Relaxed structures: Pnma PtGe(101) on P21/c ZnAs2(100)

2 cells of PtGe(101) on 1 of ZnAs2(100), with [010] along [010]; the film is strained by +3.0% and −4.8% in the plane and +0.2% along its normal. The learned potential PET-MAD placed the film on the substrate, for up to three pairs of terminations. DFT then relaxed up to 6 Å on each side of the interface, with the rest of the substrate held and the rest of the film rigid, and the same atoms of each slab alone.

The interface (48 As, 24 Ge, 24 Pt and 24 Zn atoms), relaxed in r2SCAN+rVV10:
120
Lattice="7.6511 0 0 0 7.9776 0 0 0 51.84" pbc="T T F"
As 4.222 0.972 6.771
As 7.254 4.96 6.773
Zn 6.577 0.993 7.318
Zn 4.898 4.982 7.322
As 3.851 2.945 8.196
As 7.62 6.935 8.196
As 7.585 3.022 8.251
As 3.891 7.013 8.254
Zn 1.919 2.98 9.661
Zn 1.904 6.97 9.659
As 5.689 3 9.812
As 5.787 6.988 9.816
As 1.873 0.986 10.996
As 1.952 4.976 10.996
Zn 5.753 1.008 11.163
Zn 5.724 4.994 11.164
As 0.058 0.979 12.597
As 3.74 1.01 12.556
As 0.085 4.999 12.556
As 3.768 4.968 12.597
As 0.574 2.997 13.886
Zn 3.054 2.981 13.917
Zn 0.772 6.97 13.917
As 3.251 6.986 13.886
Zn 6.88 2.992 15.921
Zn 4.597 6.981 15.921
As 4.4 2.976 15.952
As 7.077 6.965 15.952
As 7.593 1.005 17.241
As 3.883 4.994 17.241
As 3.911 0.975 17.282
As 7.566 4.963 17.282
Zn 1.908 0.994 18.704
Zn 1.917 4.983 18.704
As 5.774 0.993 18.832
As 5.702 4.982 18.832
As 1.877 2.989 20.049
As 1.949 6.978 20.049
Zn 5.743 2.989 20.177
Zn 5.734 6.977 20.177
As 0.058 2.977 21.64
As 3.74 3.008 21.599
As 0.085 6.996 21.599
As 3.768 6.966 21.64
As 3.251 1.006 22.93
As 0.574 4.995 22.93
Zn 0.772 0.99 22.961
Zn 3.054 4.979 22.961
Zn 4.597 1.001 24.964
As 7.077 0.985 24.995
As 4.4 4.974 24.995
Zn 6.88 4.99 24.964
As 3.911 2.972 26.326
As 7.593 3.003 26.285
As 3.883 6.992 26.285
As 7.566 6.961 26.326
Zn 1.912 6.992 27.724
Zn 1.898 3.002 27.819
As 5.781 3 27.864
As 5.707 6.992 27.854
As 1.955 0.949 29.148
Zn 5.728 1.003 29.178
Zn 5.735 5.005 29.176
As 1.832 5.062 29.153
As 0.033 0.958 30.629
As 3.777 5.122 30.596
As 3.829 0.994 30.674
As 7.626 4.987 30.714
As 3.195 3.084 31.798
Zn 0.678 2.952 31.863
As 0.08 6.972 32.228
Zn 3.748 7.016 32.256
Pt 5.832 7.022 33.867
Ge 5.775 1.446 33.992
Pt 1.845 7.012 33.973
Ge 1.901 1.44 34.127
Pt 3.872 2.986 34.136
Pt 7.644 2.991 34.264
Ge 5.754 4.626 34.532
Ge 1.911 4.606 34.609
Ge 3.861 6.763 35.514
Ge 7.643 6.718 35.688
Ge 3.867 1.952 36.391
Pt 5.743 0.28 36.546
Ge 7.649 1.911 36.48
Pt 3.846 4.444 36.493
Pt 1.944 0.315 36.559
Pt 0.002 4.399 36.625
Pt 1.939 2.619 38.164
Pt 5.746 2.612 38.167
Ge 1.943 5.048 38.213
Ge 5.735 5.046 38.225
Pt 0.016 6.666 38.215
Pt 3.841 6.661 38.161
Ge 1.928 0.22 39.059
Ge 5.754 0.22 39.059
Ge 0.017 2.421 39.825
Ge 3.843 2.421 39.825
Ge 0.016 5.59 40.632
Ge 3.842 5.59 40.632
Pt 0.01 0.042 40.712
Pt 3.836 0.042 40.712
Pt 1.929 3.99 40.693
Pt 5.755 3.99 40.693
Pt 0.017 2.373 42.299
Pt 3.842 2.373 42.299
Pt 1.925 6.325 42.305
Pt 5.751 6.325 42.305
Ge 1.93 0.814 42.495
Ge 5.756 0.814 42.495
Ge 1.928 3.999 43.269
Ge 5.753 3.999 43.269
Ge 0.016 6.257 44.2
Ge 3.842 6.257 44.2
Pt 1.925 7.893 44.743
Pt 5.751 7.893 44.743
Pt 0.011 3.864 44.75
Pt 3.836 3.864 44.75
Ge 0.014 1.441 45.109
Ge 3.84 1.441 45.109

The strained slab of Pnma PtGe(101) alone (24 Ge and 24 Pt atoms), relaxed in r2SCAN+rVV10:
48
Lattice="7.6511 0 0 0 7.9776 0 0 0 25.6" pbc="T T F"
Ge 1.922 1.329 7.075
Ge 5.747 1.329 7.074
Pt 0.008 2.827 7.437
Pt 3.835 2.827 7.437
Pt 1.921 6.907 7.524
Pt 5.746 6.907 7.524
Ge 1.921 4.506 8.168
Ge 5.746 4.507 8.168
Ge 0.008 6.7 8.974
Ge 3.834 6.7 8.974
Ge 0.007 1.929 9.702
Ge 3.833 1.929 9.702
Pt 1.92 0.409 9.958
Pt 5.746 0.409 9.958
Pt 0.007 4.343 9.975
Pt 3.833 4.343 9.975
Pt 0.008 6.752 11.528
Pt 3.833 6.752 11.528
Pt 1.921 2.696 11.566
Pt 5.746 2.696 11.566
Ge 1.92 5.129 11.611
Ge 5.746 5.129 11.611
Ge 1.919 0.296 12.426
Ge 5.744 0.296 12.426
Ge 0.008 2.497 13.192
Ge 3.833 2.497 13.192
Ge 0.007 5.667 13.999
Ge 3.832 5.667 13.999
Pt 0.001 0.118 14.079
Pt 3.826 0.118 14.079
Pt 1.92 4.066 14.06
Pt 5.745 4.066 14.06
Pt 0.007 2.449 15.666
Pt 3.833 2.449 15.666
Pt 1.915 6.401 15.672
Pt 5.741 6.401 15.672
Ge 1.921 0.89 15.862
Ge 5.746 0.89 15.862
Ge 1.918 4.075 16.636
Ge 5.744 4.075 16.636
Ge 0.007 6.333 17.567
Ge 3.832 6.333 17.567
Pt 0.001 3.94 18.117
Pt 3.827 3.94 18.117
Pt 1.916 7.969 18.11
Pt 5.741 7.969 18.11
Ge 0.005 1.518 18.476
Ge 3.83 1.518 18.476

The interface (48 As, 24 Ge, 24 Pt and 24 Zn atoms), relaxed in r2SCAN+rVV10:
120
Lattice="7.6511 0 0 0 7.9776 0 0 0 51.84" pbc="T T F"
As 4.222 0.972 6.793
As 7.254 4.96 6.795
Zn 6.577 0.993 7.34
Zn 4.898 4.982 7.344
As 3.851 2.945 8.218
As 7.62 6.935 8.218
As 7.585 3.022 8.273
As 3.891 7.013 8.276
Zn 1.919 2.98 9.683
Zn 1.904 6.97 9.681
As 5.689 3 9.834
As 5.787 6.988 9.838
As 1.873 0.986 11.018
As 1.952 4.976 11.018
Zn 5.753 1.008 11.185
Zn 5.724 4.994 11.186
As 0.058 0.979 12.618
As 3.74 1.01 12.578
As 0.085 4.999 12.578
As 3.768 4.968 12.618
As 0.574 2.997 13.908
Zn 3.054 2.981 13.939
Zn 0.772 6.97 13.939
As 3.251 6.986 13.908
Zn 6.88 2.992 15.943
Zn 4.597 6.981 15.943
As 4.4 2.976 15.974
As 7.077 6.965 15.974
As 3.911 0.975 17.304
As 7.593 1.005 17.263
As 3.883 4.994 17.263
As 7.566 4.963 17.304
Zn 1.908 0.994 18.726
Zn 1.917 4.983 18.726
As 5.774 0.993 18.854
As 5.702 4.982 18.854
As 1.877 2.989 20.071
As 1.949 6.978 20.071
Zn 5.743 2.989 20.199
Zn 5.734 6.977 20.199
As 3.74 3.008 21.621
As 0.085 6.996 21.621
As 0.058 2.977 21.662
As 3.768 6.966 21.662
Zn 0.772 0.99 22.983
As 3.251 1.006 22.952
As 0.574 4.995 22.952
Zn 3.054 4.979 22.983
Zn 4.597 1.001 24.986
As 7.077 0.985 25.017
As 4.4 4.974 25.017
Zn 6.88 4.99 24.986
As 3.911 2.972 26.348
As 7.593 3.003 26.307
As 3.883 6.992 26.307
As 7.566 6.961 26.348
Zn 1.907 2.974 27.756
Zn 1.925 6.971 27.841
As 5.777 2.992 27.873
As 5.701 6.983 27.882
As 1.947 1.044 29.204
Zn 5.747 1.003 29.193
As 1.875 4.92 29.174
Zn 5.766 4.984 29.181
As 3.819 4.899 30.635
As 3.853 0.988 30.704
As 0.013 1.143 30.673
As 0 4.942 30.7
Zn 3.321 6.937 31.881
As 0.698 7.033 31.854
As 3.816 2.925 32.317
Zn 0.093 3.008 32.331
Ge 5.734 5.472 33.317
Ge 2.005 5.355 33.547
Pt 5.735 2.949 33.939
Pt 1.993 2.901 34.008
Ge 5.745 0.564 34.187
Ge 2 0.533 34.295
Pt -0.001 6.925 34.278
Pt 3.873 6.912 34.388
Ge 0.025 3.709 35.712
Pt 5.777 5.289 35.837
Pt 0.076 1.307 35.88
Ge 3.881 3.7 35.899
Pt 3.901 1.283 35.972
Pt 1.941 5.292 35.99
Ge 0.034 6.87 36.814
Ge 3.893 6.86 36.885
Ge 1.959 1.11 37.601
Ge 5.823 1.104 37.6
Ge 1.96 4.265 38.343
Ge 5.805 4.259 38.272
Pt 0.058 2.663 38.471
Pt 3.881 2.68 38.488
Pt 1.953 6.718 38.523
Pt 5.815 6.686 38.504
Pt 1.968 1.069 40.142
Pt 5.793 1.069 40.142
Pt 0.058 5 40.051
Pt 3.883 5 40.051
Ge 0.057 7.446 40.224
Ge 3.883 7.446 40.224
Ge 0.053 2.639 41.004
Ge 3.878 2.639 41.004
Ge 1.971 4.848 41.787
Ge 5.796 4.848 41.787
Pt 1.961 2.511 42.646
Pt 5.787 2.511 42.646
Pt 0.056 6.344 42.566
Pt 3.881 6.344 42.566
Ge 1.97 0.04 42.668
Ge 5.795 0.04 42.668
Pt 0.056 0.734 44.119
Pt 3.882 0.734 44.119
Pt 1.965 4.799 44.322
Pt 5.79 4.799 44.322
Ge 0.055 3.139 44.528
Ge 3.88 3.139 44.528
Ge 0.051 6.375 45.103
Ge 3.877 6.375 45.103

The strained slab of Pnma PtGe(101) alone (24 Ge and 24 Pt atoms), relaxed in r2SCAN+rVV10:
48
Lattice="7.6511 0 0 0 7.9776 0 0 0 25.6" pbc="T T F"
Ge 1.986 5.323 7.02
Ge 5.811 5.323 7.02
Ge 1.987 0.565 7.546
Ge 5.812 0.565 7.546
Pt 0.074 6.906 7.801
Pt 3.899 6.906 7.801
Pt 1.987 2.967 7.947
Pt 5.812 2.967 7.947
Ge 0.074 3.704 9.343
Ge 3.9 3.704 9.344
Pt 0.071 1.259 9.441
Pt 3.897 1.259 9.441
Pt 1.986 5.334 9.575
Pt 5.812 5.334 9.575
Ge 0.074 6.888 10.318
Ge 3.9 6.888 10.318
Ge 1.985 1.083 11.089
Ge 5.811 1.083 11.089
Ge 1.986 4.242 11.87
Ge 5.812 4.242 11.87
Pt 0.073 2.633 12
Pt 3.899 2.633 12
Pt 1.988 6.697 12.042
Pt 5.814 6.697 12.042
Pt 0.076 4.974 13.559
Pt 3.901 4.974 13.559
Pt 1.985 1.043 13.651
Pt 5.811 1.043 13.651
Ge 0.075 7.42 13.733
Ge 3.9 7.42 13.733
Ge 0.071 2.613 14.513
Ge 3.896 2.613 14.513
Ge 1.989 4.821 15.296
Ge 5.814 4.821 15.296
Pt 0.073 6.317 16.075
Pt 3.899 6.317 16.075
Ge 1.988 0.013 16.177
Ge 5.813 0.013 16.177
Pt 1.979 2.485 16.155
Pt 5.804 2.485 16.155
Pt 0.074 0.708 17.628
Pt 3.9 0.708 17.628
Pt 1.982 4.773 17.831
Pt 5.808 4.773 17.831
Ge 0.072 3.113 18.037
Ge 3.898 3.113 18.037
Ge 0.069 6.348 18.612
Ge 3.895 6.348 18.612
